Relaxed structures from a DFT study of Ta at the coincidence interface of Cu(111) with N-terminated TiN(111)

They can include metastable forms and reference structures, such as a clean host or a free molecule. Learned potentials proposed many of the starting structures, and made any amorphous part.

A periodic cell (Cu83N36TaTi27), relaxed in r2SCAN with the first 30 atoms held:
147
Lattice="7.5849 4.3791 0 -7.5849 4.3791 0 0 0 22.9093" pbc="T T T"
Ti -0.851 1.461 18.439
Ti -3.37 2.925 18.439
Ti 1.687 2.925 18.439
Ti -5.907 4.39 18.439
Ti -0.851 4.391 18.439
Ti 4.206 4.391 18.439
Ti -3.379 5.839 18.439
Ti 1.677 5.84 18.439
Ti -0.841 7.304 18.439
N -5.062 2.926 19.383
N -0.005 2.925 19.383
N 5.052 2.926 19.383
N -0.005 0.006 19.515
N -2.533 1.466 19.525
N 2.523 1.466 19.525
N -2.533 4.385 19.515
N 2.523 4.385 19.515
N -0.005 5.845 19.525
Cu -1.255 0.756 21.129
Cu -2.557 2.927 21.129
Cu 2.499 2.927 21.129
Cu -6.315 5.093 21.129
Cu -3.784 5.135 21.129
Cu -1.259 5.093 21.129
Cu 1.273 5.135 21.129
Cu 3.798 5.093 21.129
Cu -0.029 7.306 21.129
Cu -5.062 2.926 21.278
Cu -0.005 2.925 21.278
Cu 5.052 2.926 21.278
Cu -1.375 2.191 0.298
Cu 1.171 2.18 0.315
Cu 3.682 2.194 0.296
Cu -5.15 4.394 0.308
Cu -2.626 4.382 0.262
Cu -0.092 4.393 0.307
Cu 2.431 4.381 0.261
Cu 4.963 4.394 0.308
Cu 7.486 4.381 0.261
Cu -1.354 6.558 0.315
Cu 1.155 6.573 0.3
Cu 3.701 6.561 0.315
Cu -1.458 3.651 2.343
Cu 3.598 3.654 2.345
Cu -2.722 5.836 2.346
Cu 1.069 8.033 2.346
Cu -0.192 1.454 2.351
Cu 2.339 1.461 2.362
Cu 6.134 3.649 2.35
Cu -3.98 3.652 2.352
Cu 1.077 3.65 2.35
Cu -0.187 5.837 2.364
Cu 2.338 5.834 2.351
Cu 4.866 5.838 2.364
Cu 0.987 0.729 4.41
Cu -2.811 2.919 4.4
Cu -0.279 2.917 4.401
Cu 2.248 2.919 4.402
Cu 4.772 2.921 4.401
Cu -4.074 5.11 4.405
Cu -1.546 5.107 4.399
Cu 0.99 5.101 4.407
Cu 3.515 5.105 4.416
Cu 6.04 5.103 4.406
Cu -0.281 7.295 4.4
Cu 2.249 7.297 4.402
Cu -1.638 2.185 6.44
Cu -2.906 4.377 6.44
Cu 7.224 4.37 6.445
Cu -1.644 6.572 6.448
Cu 0.89 6.553 6.442
Cu 0.9 2.19 6.466
Cu 3.41 2.19 6.458
Cu -5.419 4.374 6.47
Cu -0.366 4.376 6.455
Cu 2.164 4.364 6.464
Cu 4.69 4.373 6.487
Cu 3.426 6.563 6.463
Cu -0.465 1.447 8.467
Cu -4.222 3.63 8.536
Cu -1.743 3.649 8.469
Cu 5.904 3.651 8.542
Cu -3.009 5.835 8.483
Cu 2.064 5.82 8.484
Cu 4.598 5.848 8.54
Cu -0.504 5.851 8.502
Cu 0.821 7.979 8.489
Cu 2.038 1.46 8.564
Cu 3.322 3.616 8.557
Cu 0.82 3.653 8.552
Cu -0.617 2.897 10.422
Cu 0.618 0.591 10.474
Cu 4.602 2.894 10.493
Cu -4.341 5.083 10.517
Cu -1.857 5.059 10.516
Cu 3.245 5.107 10.503
Cu 0.644 5.205 10.484
Cu 2.049 7.283 10.496
Cu 5.737 5.105 10.552
Cu -0.536 7.262 10.747
Cu -3.064 2.895 10.793
Ta 1.87 2.907 11.081
N 0.148 2.915 12.247
N -2.48 1.458 12.292
N -5.003 2.922 12.347
N 2.589 4.348 12.267
N -7.535 4.393 12.299
N -2.479 4.381 12.287
N 0.054 5.829 12.295
N -4.992 5.866 12.279
N -2.501 7.3 12.366
Ti -1.601 2.92 13.323
Ti 5.946 4.386 13.318
Ti -1.639 5.836 13.306
Ti 0.895 7.303 13.298
Ti 0.875 1.417 13.437
Ti -4.167 4.388 13.378
Ti 0.872 4.421 13.429
Ti 3.415 5.832 13.373
Ti 3.476 2.923 13.5
N -3.319 2.921 14.643
N -0.81 1.464 14.659
N 1.72 2.922 14.677
N -5.859 4.37 14.67
N -0.81 4.381 14.656
N 4.259 4.397 14.681
N -3.323 5.826 14.681
N 1.725 5.851 14.668
N -0.804 7.3 14.664
Ti -2.491 1.454 15.874
Ti 2.548 1.472 15.918
Ti -5.042 2.924 15.88
Ti 0.044 2.923 15.903
Ti -7.551 4.387 15.884
Ti -2.489 4.392 15.874
Ti 2.549 4.373 15.916
Ti 0.033 5.839 15.881
Ti -2.504 7.302 15.897
N 0.856 1.46 17.127
N -1.673 2.924 17.111
N 3.389 2.924 17.13
N -4.192 4.38 17.113
N 0.855 4.389 17.125
N 5.919 4.387 17.121
N -1.666 5.841 17.121
N 3.392 5.847 17.114
N 0.858 7.302 17.119

A periodic cell (Cu83N36TaTi27), relaxed in r2SCAN with the first 30 atoms held:
147
Lattice="7.5849 4.3791 0 -7.5849 4.3791 0 0 0 22.9093" pbc="T T T"
Ti -0.851 1.461 18.439
Ti -3.37 2.925 18.439
Ti 1.687 2.925 18.439
Ti -5.907 4.39 18.439
Ti -0.851 4.391 18.439
Ti 4.206 4.391 18.439
Ti -3.379 5.839 18.439
Ti 1.677 5.84 18.439
Ti -0.841 7.304 18.439
N -5.062 2.926 19.383
N -0.005 2.925 19.383
N 5.052 2.926 19.383
N -0.005 0.006 19.515
N -2.533 1.466 19.525
N 2.523 1.466 19.525
N -2.533 4.385 19.515
N 2.523 4.385 19.515
N -0.005 5.845 19.525
Cu -1.255 0.756 21.129
Cu -2.557 2.927 21.129
Cu 2.499 2.927 21.129
Cu -6.315 5.093 21.129
Cu -3.784 5.135 21.129
Cu -1.259 5.093 21.129
Cu 1.273 5.135 21.129
Cu 3.798 5.093 21.129
Cu -0.029 7.306 21.129
Cu -5.062 2.926 21.278
Cu -0.005 2.925 21.278
Cu 5.052 2.926 21.278
Cu -0.002 0.007 0.263
Cu -1.282 2.194 0.31
Cu 1.263 2.186 0.309
Cu 3.776 2.196 0.309
Cu -5.056 4.393 0.309
Cu -2.537 4.387 0.262
Cu 0.003 4.396 0.31
Cu 2.523 4.381 0.263
Cu 5.056 4.397 0.31
Cu -1.264 6.562 0.31
Cu 1.245 6.575 0.31
Cu 3.794 6.564 0.31
Cu -1.279 3.663 2.345
Cu 6.329 3.662 2.345
Cu 2.522 5.832 2.345
Cu -2.534 1.466 2.375
Cu -0.008 1.464 2.357
Cu 2.523 1.467 2.358
Cu -6.327 3.656 2.357
Cu -3.794 3.655 2.356
Cu 1.261 3.657 2.356
Cu 3.787 3.659 2.357
Cu -2.533 5.843 2.357
Cu -0.005 5.845 2.375
Cu -1.26 0.741 4.423
Cu 1.262 0.739 4.403
Cu -2.535 2.931 4.423
Cu -0.022 2.94 4.396
Cu 2.527 2.928 4.403
Cu 5.074 2.94 4.396
Cu -3.795 5.117 4.403
Cu -1.274 5.121 4.423
Cu 1.263 5.111 4.423
Cu 3.79 5.11 4.424
Cu 0.004 7.312 4.423
Cu 2.527 7.284 4.396
Cu 1.231 2.216 6.434
Cu 3.818 2.216 6.435
Cu -5.058 4.352 6.434
Cu 0.008 0.015 6.481
Cu -1.283 2.206 6.481
Cu -2.544 4.394 6.48
Cu -0.016 4.397 6.48
Cu 2.525 4.373 6.48
Cu 5.068 4.397 6.481
Cu -1.253 6.584 6.48
Cu 1.259 6.561 6.48
Cu 3.79 6.559 6.481
Cu -1.269 3.664 8.546
Cu 1.249 3.706 8.546
Cu 6.323 3.654 8.547
Cu -2.486 5.833 8.548
Cu 2.518 5.843 8.547
Cu 1.224 8.001 8.546
Cu -2.533 1.467 8.579
Cu -0.062 1.453 8.55
Ta 2.522 1.467 8.552
Cu -3.755 3.616 8.551
Cu 3.805 3.712 8.552
Cu -0.005 5.846 8.579
Cu 0.023 2.913 10.499
Cu 5.028 2.909 10.501
Cu -5.065 2.956 10.499
Cu -2.483 2.912 10.644
Cu -1.26 5.121 10.647
Cu 1.246 5.123 10.645
Cu 6.276 5.079 10.644
Cu 3.773 5.167 10.645
Cu -0.005 7.291 10.646
Cu 1.219 0.739 10.699
Cu 2.545 2.957 10.7
Cu -3.786 5.082 10.701
N -0.005 0.009 12.264
N -2.53 1.465 12.273
N 2.526 1.465 12.285
N -2.531 4.383 12.263
N 2.529 4.387 12.263
N -0.002 5.845 12.267
N -5.055 2.926 12.399
N -0.003 2.923 12.399
N 5.053 2.928 12.4
Ti -1.694 2.927 13.341
Ti 0.842 4.389 13.335
Ti 5.901 4.393 13.343
Ti -1.687 5.844 13.335
Ti 3.372 5.84 13.342
Ti 0.839 7.306 13.334
Ti 0.842 1.464 13.363
Ti 3.366 2.927 13.363
Ti -4.214 4.39 13.364
N -0.849 1.466 14.666
N -3.372 2.923 14.667
N 1.682 2.927 14.668
N -5.903 4.384 14.668
N -0.847 4.389 14.663
N 4.212 4.389 14.666
N -3.372 5.845 14.668
N 1.68 5.843 14.662
N -0.842 7.304 14.663
Ti -0.002 0.007 15.891
Ti -2.532 1.465 15.891
Ti 2.525 1.466 15.898
Ti -5.062 2.927 15.894
Ti -0.001 2.926 15.893
Ti 5.053 2.923 15.893
Ti -2.532 4.387 15.892
Ti 2.523 4.384 15.892
Ti -0.003 5.844 15.893
N 0.839 1.464 17.121
N -1.692 2.925 17.118
N 3.365 2.926 17.12
N -4.216 4.387 17.121
N 0.839 4.388 17.119
N 5.896 4.388 17.118
N -1.687 5.844 17.12
N 3.369 5.844 17.118
N 0.836 7.304 17.119

A periodic cell (Cu83N36TaTi27), relaxed in r2SCAN with the first 30 atoms held:
147
Lattice="7.5849 4.3791 0 -7.5849 4.3791 0 0 0 22.9093" pbc="T T T"
Ti -0.851 1.461 18.439
Ti -3.37 2.925 18.439
Ti 1.687 2.925 18.439
Ti -5.907 4.39 18.439
Ti -0.851 4.391 18.439
Ti 4.206 4.391 18.439
Ti -3.379 5.839 18.439
Ti 1.677 5.84 18.439
Ti -0.841 7.304 18.439
N -5.062 2.926 19.383
N -0.005 2.925 19.383
N 5.052 2.926 19.383
N -0.005 0.006 19.515
N -2.533 1.466 19.525
N 2.523 1.466 19.525
N -2.533 4.385 19.515
N 2.523 4.385 19.515
N -0.005 5.845 19.525
Cu -1.255 0.756 21.129
Cu -2.557 2.927 21.129
Cu 2.499 2.927 21.129
Cu -6.315 5.093 21.129
Cu -3.784 5.135 21.129
Cu -1.259 5.093 21.129
Cu 1.273 5.135 21.129
Cu 3.798 5.093 21.129
Cu -0.029 7.306 21.129
Cu -5.062 2.926 21.278
Cu -0.005 2.925 21.278
Cu 5.052 2.926 21.278
Cu -1.399 2.036 0.29
Cu 1.148 2.021 0.31
Cu -5.174 4.236 0.333
Cu -2.652 4.225 0.261
Cu -0.119 4.235 0.326
Cu 2.403 4.225 0.262
Cu 4.937 4.238 0.329
Cu -3.926 6.416 0.291
Cu -1.381 6.402 0.311
Cu 1.13 6.417 0.29
Cu 3.676 6.402 0.31
Cu -0.125 8.606 0.262
Cu -0.243 1.141 2.342
Cu -1.507 3.336 2.348
Cu 3.548 3.338 2.348
Cu -2.77 5.517 2.34
Cu 2.285 5.521 2.341
Cu 1.018 7.72 2.348
Cu -4.027 3.335 2.366
Cu 1.029 3.333 2.36
Cu -5.294 5.531 2.379
Cu -0.238 5.528 2.368
Cu 4.815 5.532 2.376
Cu -1.502 7.717 2.361
Cu -2.876 2.458 4.43
Cu -0.348 2.45 4.402
Cu 2.18 2.461 4.427
Cu -6.671 4.65 4.41
Cu -4.137 4.642 4.419
Cu -1.61 4.635 4.404
Cu 0.917 4.636 4.409
Cu 3.439 4.644 4.407
Cu 5.971 4.649 4.415
Cu -2.878 6.827 4.393
Cu -0.35 6.835 4.407
Cu 2.176 6.833 4.394
Cu -5.517 3.761 6.448
Cu 4.602 3.757 6.441
Cu -1.724 5.934 6.441
Cu 0.801 5.937 6.444
Cu -0.458 8.147 6.45
Cu -1.724 1.578 6.483
Cu 0.799 1.579 6.478
Cu -0.454 3.743 6.469
Cu -2.982 3.764 6.494
Cu 2.067 3.766 6.491
Cu -4.256 5.955 6.467
Cu 3.324 5.957 6.458
Cu -0.6 0.688 8.547
Cu -4.374 2.898 8.517
Cu 3.241 2.894 8.527
Cu -0.584 5.031 8.508
Cu -5.637 5.059 8.502
Cu -3.134 5.095 8.545
Cu 1.929 5.09 8.549
Cu 4.472 5.059 8.484
Cu -1.807 7.217 8.468
Cu 0.697 7.228 8.467
Cu -1.818 2.86 8.591
Cu 0.688 2.851 8.595
Cu -6.981 4.127 10.433
Cu -3.278 1.984 10.481
Cu 1.962 1.974 10.523
Cu 5.52 4.033 10.471
Cu -2.002 4.248 10.525
Cu 3.024 4.228 10.527
Cu -0.619 6.342 10.52
Cu -4.472 4.19 10.614
Cu 0.552 4.175 10.613
Cu -3.192 6.386 10.662
Cu 1.865 6.433 10.651
Ta -0.757 1.806 11.089
N -2.424 1.615 12.249
N 0.011 0.225 12.251
N 2.553 1.545 12.341
N -5.01 3.043 12.28
N 0.045 3.071 12.317
N 5.103 3.054 12.274
N 0.042 5.929 12.316
N -2.498 4.464 12.379
N 2.545 4.485 12.364
Ti 3.403 3.026 13.291
Ti -1.648 5.949 13.287
Ti 3.424 5.949 13.335
Ti 0.864 7.435 13.301
Ti -4.182 4.485 13.364
Ti 0.881 4.497 13.43
Ti 5.915 4.459 13.403
Ti 0.927 1.574 13.477
Ti -1.68 3.077 13.516
N -0.815 7.382 14.648
N -0.82 1.539 14.682
N -3.361 2.995 14.683
N 1.727 3.015 14.691
N -5.881 4.453 14.67
N -0.816 4.488 14.695
N 4.234 4.463 14.658
N -3.346 5.924 14.671
N 1.716 5.946 14.65
Ti 0.009 0.078 15.903
Ti -2.498 1.524 15.912
Ti 2.539 1.533 15.898
Ti -5.034 2.995 15.874
Ti 0.013 2.975 15.928
Ti 5.075 2.989 15.877
Ti -2.504 4.444 15.903
Ti 2.56 4.435 15.882
Ti 0 5.915 15.879
N 0.856 1.502 17.13
N -1.68 2.965 17.133
N 3.382 2.967 17.121
N -4.208 4.424 17.125
N 0.855 4.432 17.117
N 5.905 4.418 17.122
N -1.674 5.888 17.123
N 3.377 5.885 17.114
N 0.852 7.343 17.112

A slab (Cu84N36TaTi27, net moment 0.5 μB), relaxed in r2SCAN with the first 30 atoms held:
148
Lattice="7.5849 4.3791 0 -7.5849 4.3791 0 0 0 34.14" pbc="T T F"
Ti -0.851 1.46 12.562
Ti -3.37 2.925 12.562
Ti 1.687 2.925 12.562
Ti -5.908 4.39 12.562
Ti -0.851 4.39 12.562
Ti 4.206 4.39 12.562
Ti -3.38 5.839 12.562
Ti 1.677 5.839 12.562
Ti -0.842 7.304 12.562
N -5.062 2.925 13.506
N -0.005 2.925 13.506
N 5.052 2.925 13.506
N -0.005 0.006 13.638
N -2.534 1.465 13.649
N 2.523 1.465 13.649
N -2.534 4.385 13.638
N 2.523 4.385 13.638
N -0.005 5.844 13.649
Cu -1.256 0.756 15.253
Cu -2.558 2.927 15.253
Cu 2.499 2.927 15.253
Cu -6.316 5.093 15.253
Cu -3.784 5.134 15.253
Cu -1.259 5.093 15.253
Cu 1.273 5.135 15.253
Cu 3.798 5.093 15.253
Cu -0.029 7.306 15.253
Cu -5.062 2.925 15.401
Cu -0.005 2.925 15.401
Cu 5.052 2.925 15.401
Ta 1.682 2.925 5.358
N 2.478 1.545 6.349
N 0.089 2.924 6.35
N 2.478 4.304 6.349
N 0.016 0.039 6.525
N -2.539 1.475 6.47
N -5.048 2.925 6.471
N 5.012 2.924 6.526
N -2.539 4.374 6.47
N 0.016 5.81 6.525
Ti -1.715 2.925 7.336
Ti -4.205 4.362 7.338
Ti 5.893 4.389 7.322
Ti -1.692 5.84 7.323
Ti 3.379 5.866 7.338
Ti 0.844 7.304 7.323
Ti 0.788 1.377 7.582
Ti 3.468 2.924 7.583
Ti 0.788 4.472 7.582
N -3.374 2.924 8.738
N -0.858 1.477 8.782
N 1.683 2.925 8.833
N -5.888 4.383 8.783
N -0.858 4.372 8.782
N 4.203 4.401 8.783
N -3.382 5.828 8.783
N 1.697 5.845 8.783
N -0.846 7.304 8.819
Ti 2.516 1.478 10.048
Ti 0.011 2.924 10.046
Ti 5.062 2.924 10.015
Ti -2.518 4.408 9.97
Ti 2.516 4.372 10.047
Ti 7.576 4.374 10.016
Ti 5.067 5.819 9.97
Ti -0.009 5.853 10.015
Ti 2.496 7.303 9.973
N 0.835 1.459 11.247
N -1.698 2.924 11.225
N 3.372 2.924 11.247
N -4.214 4.377 11.225
N 0.835 4.389 11.247
N 5.892 4.39 11.248
N -1.693 5.838 11.249
N 3.372 5.851 11.225
N 0.845 7.303 11.249
Cu -0.005 0.005 17.307
Cu -2.533 4.384 17.307
Cu 2.523 4.384 17.306
Cu -1.282 2.194 17.352
Cu 1.265 2.184 17.353
Cu 3.775 2.195 17.353
Cu -5.055 4.395 17.352
Cu 0.002 4.395 17.353
Cu 5.058 4.395 17.353
Cu -1.263 6.563 17.353
Cu 1.247 6.574 17.353
Cu 3.793 6.563 17.353
Cu -2.534 1.464 19.422
Cu -0.007 1.459 19.408
Cu 2.523 1.464 19.422
Cu -6.33 3.656 19.407
Cu -3.793 3.655 19.407
Cu -1.273 3.656 19.407
Cu 1.263 3.655 19.408
Cu 3.783 3.657 19.407
Cu 6.32 3.655 19.407
Cu -2.535 5.838 19.408
Cu -0.006 5.844 19.422
Cu 2.522 5.838 19.408
Cu -1.268 0.734 21.479
Cu 1.259 0.734 21.479
Cu -5.061 2.924 21.47
Cu -2.532 2.925 21.479
Cu -0.004 2.924 21.47
Cu 2.524 2.925 21.479
Cu 5.053 2.924 21.47
Cu -3.796 5.113 21.479
Cu -1.27 5.113 21.479
Cu 1.261 5.113 21.479
Cu 3.787 5.113 21.48
Cu -0.004 7.304 21.479
Cu -0.005 0.004 23.543
Cu -3.798 2.194 23.541
Cu -1.268 2.194 23.541
Cu 1.259 2.194 23.541
Cu 3.789 2.194 23.541
Cu -5.061 4.382 23.541
Cu -2.533 4.383 23.543
Cu -0.005 4.383 23.541
Cu 2.523 4.383 23.543
Cu 5.052 4.383 23.542
Cu -1.27 6.573 23.541
Cu 1.26 6.573 23.541
Cu -2.53 1.465 25.601
Cu -0.002 1.465 25.602
Cu 2.526 1.465 25.601
Cu -6.323 3.654 25.602
Cu -3.795 3.654 25.602
Cu -1.266 3.654 25.602
Cu 1.262 3.654 25.602
Cu 3.791 3.654 25.602
Cu 6.319 3.654 25.602
Cu -2.53 5.844 25.602
Cu -0.002 5.844 25.601
Cu 2.526 5.844 25.601
Cu -1.268 0.734 27.642
Cu 1.26 0.734 27.642
Cu -5.06 2.923 27.642
Cu -2.532 2.923 27.642
Cu -0.003 2.923 27.643
Cu 2.525 2.923 27.642
Cu 5.053 2.923 27.643
Cu -3.796 5.113 27.642
Cu -1.268 5.113 27.642
Cu 1.26 5.113 27.642
Cu 3.789 5.113 27.642
Cu -0.004 7.302 27.643

A slab (Cu84N36TaTi27, net moment 0.4 μB), relaxed in r2SCAN with the first 30 atoms held:
148
Lattice="7.5849 4.3791 0 -7.5849 4.3791 0 0 0 34.14" pbc="T T F"
Ti -0.851 1.46 12.562
Ti -3.37 2.925 12.562
Ti 1.687 2.925 12.562
Ti -5.908 4.39 12.562
Ti -0.851 4.39 12.562
Ti 4.206 4.39 12.562
Ti -3.38 5.839 12.562
Ti 1.677 5.839 12.562
Ti -0.842 7.304 12.562
N -5.062 2.925 13.506
N -0.005 2.925 13.506
N 5.052 2.925 13.506
N -0.005 0.006 13.638
N -2.534 1.465 13.649
N 2.523 1.465 13.649
N -2.534 4.385 13.638
N 2.523 4.385 13.638
N -0.005 5.844 13.649
Cu -1.256 0.756 15.253
Cu -2.558 2.927 15.253
Cu 2.499 2.927 15.253
Cu -6.316 5.093 15.253
Cu -3.784 5.134 15.253
Cu -1.259 5.093 15.253
Cu 1.273 5.135 15.253
Cu 3.798 5.093 15.253
Cu -0.029 7.306 15.253
Cu -5.062 2.925 15.401
Cu -0.005 2.925 15.401
Cu 5.052 2.925 15.401
Ta -1.69 2.924 5.353
N -2.5 1.522 6.336
N -0.07 2.925 6.337
N -2.5 4.327 6.336
N -0.01 0.014 6.481
N 2.518 1.455 6.491
N -5.05 2.925 6.482
N 5.063 2.925 6.492
N 2.518 4.394 6.491
N -0.01 5.835 6.481
Ti 0.852 1.435 7.348
Ti 3.366 2.925 7.348
Ti -4.252 4.382 7.349
Ti 0.852 4.414 7.348
Ti 5.913 4.357 7.349
Ti -1.672 5.872 7.349
Ti 0.838 7.304 7.338
Ti 3.333 5.846 7.35
Ti -1.69 2.925 7.828
N -0.836 1.444 8.817
N -3.399 2.925 8.817
N 1.668 2.925 8.785
N -5.904 4.387 8.766
N -0.836 4.406 8.817
N 4.215 4.397 8.785
N -3.37 5.831 8.785
N 1.681 5.842 8.765
N -0.847 7.304 8.765
Ti -0.017 0.026 9.989
Ti 2.53 1.474 9.998
Ti -5.036 2.924 9.991
Ti 0.015 2.924 10.047
Ti 5.04 2.924 9.998
Ti -2.543 4.4 10.048
Ti 2.53 4.374 9.998
Ti -0.017 5.823 9.989
Ti 5.042 5.827 10.049
N 0.846 1.456 11.243
N -1.69 2.924 11.249
N 3.367 2.924 11.232
N -4.231 4.387 11.243
N 0.846 4.393 11.242
N 5.9 4.373 11.243
N 3.354 5.841 11.242
N -1.684 5.855 11.243
N 0.837 7.303 11.223
Cu -0.004 0.007 17.307
Cu -2.533 4.386 17.306
Cu 2.524 4.386 17.307
Cu -1.281 2.197 17.353
Cu 1.266 2.186 17.353
Cu 3.775 2.197 17.353
Cu -5.054 4.397 17.353
Cu 0.002 4.397 17.353
Cu 5.059 4.397 17.353
Cu -1.263 6.565 17.354
Cu 1.247 6.576 17.353
Cu 3.794 6.565 17.353
Cu -2.533 1.468 19.422
Cu -0.006 1.464 19.408
Cu 2.524 1.468 19.422
Cu -6.328 3.661 19.407
Cu -3.792 3.659 19.408
Cu -1.272 3.661 19.407
Cu 1.264 3.659 19.407
Cu 3.785 3.661 19.407
Cu 6.321 3.659 19.407
Cu -2.534 5.842 19.408
Cu -0.004 5.848 19.422
Cu 2.522 5.843 19.408
Cu -1.266 0.74 21.479
Cu 1.261 0.74 21.479
Cu -5.059 2.93 21.47
Cu -2.53 2.931 21.479
Cu -0.002 2.93 21.47
Cu 2.526 2.931 21.479
Cu 5.054 2.93 21.47
Cu -3.794 5.119 21.479
Cu -1.268 5.119 21.479
Cu 1.262 5.119 21.479
Cu 3.789 5.119 21.479
Cu -0.002 7.31 21.479
Cu -0.003 0.011 23.543
Cu -3.795 2.202 23.542
Cu -1.265 2.201 23.542
Cu 1.261 2.201 23.541
Cu 3.791 2.202 23.542
Cu -5.059 4.39 23.542
Cu -2.531 4.391 23.543
Cu -0.002 4.39 23.542
Cu 2.526 4.39 23.543
Cu 5.054 4.39 23.542
Cu -1.267 6.581 23.542
Cu 1.263 6.581 23.541
Cu -2.528 1.474 25.601
Cu 0.001 1.473 25.602
Cu 2.529 1.474 25.601
Cu -6.32 3.663 25.602
Cu -3.792 3.663 25.602
Cu -1.263 3.663 25.602
Cu 1.265 3.663 25.602
Cu 3.793 3.663 25.602
Cu 6.321 3.663 25.602
Cu -2.528 5.853 25.602
Cu 0.001 5.853 25.601
Cu 2.529 5.853 25.602
Cu -1.265 0.743 27.643
Cu 1.263 0.743 27.643
Cu -5.057 2.933 27.643
Cu -2.529 2.933 27.643
Cu -0.001 2.933 27.643
Cu 2.528 2.933 27.643
Cu 5.056 2.933 27.643
Cu -3.793 5.122 27.643
Cu -1.265 5.123 27.642
Cu 1.263 5.122 27.643
Cu 3.792 5.122 27.643
Cu -0.001 7.312 27.643

A slab (Cu83N36TaTi27), relaxed in r2SCAN with the first 30 atoms held:
147
Lattice="7.5849 4.3791 0 -7.5849 4.3791 0 0 0 34.14" pbc="T T F"
Ti -0.851 1.46 12.562
Ti -3.37 2.925 12.562
Ti 1.687 2.925 12.562
Ti -5.908 4.39 12.562
Ti -0.851 4.39 12.562
Ti 4.206 4.39 12.562
Ti -3.38 5.839 12.562
Ti 1.677 5.839 12.562
Ti -0.842 7.304 12.562
N -5.062 2.925 13.506
N -0.005 2.925 13.506
N 5.052 2.925 13.506
N -0.005 0.006 13.638
N -2.534 1.465 13.649
N 2.523 1.465 13.649
N -2.534 4.385 13.638
N 2.523 4.385 13.638
N -0.005 5.844 13.649
Cu -1.256 0.756 15.253
Cu -2.558 2.927 15.253
Cu 2.499 2.927 15.253
Cu -6.316 5.093 15.253
Cu -3.784 5.134 15.253
Cu -1.259 5.093 15.253
Cu 1.273 5.135 15.253
Cu 3.798 5.093 15.253
Cu -0.029 7.306 15.253
Cu -5.062 2.925 15.401
Cu -0.005 2.925 15.401
Cu 5.052 2.925 15.401
N -0.005 0.006 6.501
N -2.533 1.465 6.502
N 2.523 1.465 6.501
N -5.062 2.925 6.501
N -0.005 2.925 6.501
N 5.051 2.925 6.501
N -2.533 4.385 6.502
N 2.523 4.385 6.501
N -0.005 5.845 6.501
Ti 0.838 1.465 7.309
Ti -1.691 2.925 7.309
Ti 3.366 2.925 7.309
Ti -4.219 4.385 7.309
Ti 0.838 4.385 7.309
Ti 5.894 4.385 7.309
Ti -1.691 5.845 7.309
Ti 3.366 5.845 7.309
Ti 0.838 7.304 7.309
N -0.848 1.464 8.846
N -3.375 2.925 8.846
N 1.681 2.925 8.846
N -5.905 4.385 8.846
N -0.848 4.385 8.846
N 4.208 4.385 8.846
N -3.377 5.844 8.846
N 1.68 5.844 8.846
N -0.847 7.304 8.846
Ti -0.005 0.005 9.992
Ti -2.533 1.464 9.992
Ti 2.524 1.464 9.992
Ti -5.061 2.924 9.994
Ti -0.004 2.924 9.994
Ti 5.052 2.924 9.993
Ti -2.533 4.384 9.992
Ti 2.524 4.384 9.991
Ti -0.005 5.844 9.992
N 0.838 1.465 11.236
N -1.69 2.924 11.236
N 3.366 2.925 11.236
N -4.219 4.384 11.236
N 0.838 4.384 11.236
N 5.894 4.384 11.237
N -1.69 5.844 11.236
N 3.366 5.844 11.237
N 0.838 7.303 11.236
Cu -0.006 0.007 17.308
Cu -2.533 4.384 17.308
Cu 2.524 4.385 17.309
Cu -1.28 2.197 17.353
Cu 1.264 2.183 17.355
Cu 3.772 2.198 17.352
Cu -5.054 4.397 17.353
Cu 0.001 4.396 17.355
Cu 5.057 4.395 17.354
Cu -1.263 6.563 17.353
Cu 1.247 6.572 17.352
Cu 3.792 6.563 17.354
Cu -2.53 1.468 19.418
Cu -0.007 1.461 19.411
Cu 2.522 1.465 19.424
Cu -3.794 3.657 19.407
Cu -1.273 3.658 19.411
Cu 1.263 3.657 19.405
Cu 3.782 3.658 19.41
Cu 6.319 3.657 19.407
Cu -2.54 5.842 19.402
Cu -0.007 5.846 19.424
Cu 2.521 5.839 19.41
Cu 1.255 8.033 19.402
Cu -1.262 0.74 21.482
Cu 1.262 0.728 21.472
Cu -5.057 2.922 21.473
Cu -2.527 2.931 21.482
Cu -0.002 2.928 21.472
Cu 2.525 2.929 21.479
Cu 5.05 2.932 21.473
Cu -3.798 5.119 21.483
Cu -1.276 5.123 21.472
Cu 1.262 5.116 21.48
Cu 3.796 5.121 21.47
Cu -0.003 7.304 21.483
Cu -3.789 2.2 23.541
Cu 1.259 2.183 23.54
Cu -5.063 4.376 23.54
Cu -2.54 4.393 23.542
Cu -0.017 4.393 23.539
Cu 2.535 4.393 23.541
Cu 5.059 4.392 23.541
Cu 7.582 4.377 23.542
Cu -1.279 6.58 23.54
Cu -1.263 2.2 23.554
Cu 3.784 2.2 23.55
Cu 1.26 6.571 23.55
Cu -0.035 1.429 25.625
Cu -2.537 1.465 25.613
Cu -6.324 3.663 25.611
Cu -3.795 3.656 25.601
Cu -1.318 3.65 25.625
Cu 3.837 3.65 25.624
Cu 6.316 3.659 25.601
Cu -5.028 5.807 25.621
Cu -2.528 5.845 25.611
Cu -0.022 5.895 25.621
Cu 2.542 5.892 25.624
Ta 1.258 3.657 25.757
Cu 1.261 0.754 27.659
Cu -2.558 2.908 27.67
Cu -5.064 2.96 27.668
Cu -3.768 5.105 27.666
Cu -1.254 5.11 27.659
Cu 3.775 5.11 27.663
Cu 6.287 5.105 27.67
Cu -2.506 7.289 27.668
Cu -0.001 7.339 27.666
Cu -0.039 2.908 27.825
Cu 2.559 2.907 27.822
Cu 1.259 5.158 27.822
